Relaxed surfaces of Zr4TlC3 (R-3m)

Miller indices refer to the conventional cell with roughly a = 3.4 Å, c = 38.9 Å. A slab's termination, or an adsorbate's site, needn't be the most stable one. Unless it was free, the lattice is the bulk crystal's, which may come from another functional.

A (0001) slab (3 C, 1 Tl and 4 Zr atoms), relaxed in r2SCAN with the first 3 atoms held:
8
Lattice="3.3658 0 0 -1.6829 2.9148 0 0 0 25.3506" pbc="T T F"
C 0 1.943 11.155
Zr 0 0 12.63
C 1.683 0.972 13.933
Tl 0 0 7.439
Zr 1.683 0.972 10.022
Zr 0 1.943 15.223
C 0 0 16.735
Zr 1.683 0.972 17.826

A (01-18) slab (15 C, 5 Tl and 20 Zr atoms), relaxed in r2SCAN:
40
Lattice="3.3658 0 0 0 15.0315 0 0 0 25.9174" pbc="T T F"
Zr 0 4.742 7.596
Tl 1.683 7.468 7.713
C 1.683 3.345 7.769
Zr 0 1.567 8.032
C 1.683 15.02 8.04
C 1.683 11.675 8.243
Zr 0 13.421 8.263
Zr 0 10.231 8.393
Zr 1.683 3.357 10.077
C 0 1.838 10.283
Tl 0 6.063 10.345
Zr 1.683 0.125 10.414
C 0 13.507 10.494
C 0 10.132 10.64
Zr 1.683 11.904 10.635
Zr 1.683 8.668 10.866
Zr 0 1.85 12.565
C 1.683 0.347 12.805
Zr 0 13.625 12.838
Tl 1.683 4.48 12.959
C 1.683 11.996 12.959
C 1.683 8.613 13.112
Zr 0 10.367 13.079
Zr 0 7.111 13.353
Zr 1.683 0.293 15.052
Zr 1.683 12.088 15.282
C 0 13.86 15.278
C 0 10.485 15.423
Zr 1.683 8.836 15.504
Tl 0 2.898 15.572
C 0 7.123 15.634
Zr 1.683 5.604 15.841
Zr 0 13.761 17.525
Zr 0 10.571 17.654
C 1.683 12.317 17.675
Zr 0 7.394 17.886
C 1.683 8.972 17.878
C 1.683 5.616 18.148
Tl 1.683 1.493 18.204
Zr 0 4.219 18.321

A (0 1 -1 11) slab (30 C, 10 Tl and 40 Zr atoms), relaxed in r2SCAN:
80
Lattice="3.3658 0 0 0 33.4517 0 0 0 26.2106" pbc="T T F"
Tl 0 0.171 7.347
Zr 1.683 2.712 8.318
C 0 4.14 8.404
Zr 0 19.395 8.374
C 1.683 20.802 8.408
Zr 1.683 5.87 8.703
C 0 7.47 8.729
Zr 0 22.578 8.7
C 1.683 24.158 8.713
C 1.683 27.528 8.944
Zr 1.683 9.032 8.967
C 0 10.825 8.97
Zr 1.683 12.229 9.016
Zr 0 25.734 8.954
Zr 0 28.929 8.977
Tl 0 14.965 9.333
Tl 1.683 31.614 9.422
Zr 0 0.733 10.518
C 1.683 2.232 10.523
Zr 1.683 17.45 10.525
C 0 18.956 10.535
Zr 0 3.984 10.802
Zr 1.683 20.705 10.814
C 1.683 5.592 10.917
C 0 22.307 10.91
Zr 0 7.236 11.1
Zr 1.683 23.952 11.09
C 1.683 8.943 11.242
C 0 25.649 11.223
Zr 1.683 27.179 11.237
Zr 0 10.47 11.256
Tl 1.683 13.068 11.906
Tl 0 29.739 11.928
C 0 0.337 12.72
Zr 0 15.539 12.738
C 1.683 17.064 12.712
Zr 1.683 32.266 12.709
Zr 1.683 2.076 12.965
Zr 0 18.803 12.97
C 0 3.707 13.105
C 1.683 20.432 13.105
Zr 1.683 5.337 13.246
Zr 0 22.061 13.24
C 0 7.076 13.49
Zr 1.683 8.598 13.502
C 1.683 23.801 13.499
Zr 0 25.326 13.473
Tl 0 11.125 14.283
Tl 1.683 27.796 14.305
Zr 1.683 13.686 14.973
C 0 15.215 14.987
Zr 0 30.394 14.955
C 1.683 31.922 14.969
Zr 0 0.177 15.111
Zr 1.683 16.913 15.121
C 1.683 1.821 15.294
C 0 18.557 15.301
Zr 0 3.429 15.409
Zr 1.683 20.16 15.397
C 1.683 5.181 15.688
Zr 0 6.68 15.692
C 0 21.909 15.676
Zr 1.683 23.415 15.686
Tl 1.683 9.25 16.788
Tl 0 25.9 16.878
Zr 0 11.935 17.234
Zr 1.683 28.635 17.194
C 0 30.039 17.24
Zr 1.683 31.833 17.243
C 1.683 13.337 17.267
Zr 0 15.131 17.257
Zr 1.683 1.543 17.508
C 1.683 16.707 17.498
Zr 0 18.287 17.511
C 0 33.395 17.481
C 0 3.273 17.807
C 1.683 20.063 17.803
Zr 0 21.469 17.836
Zr 1.683 4.701 17.892
Tl 0 7.242 18.864
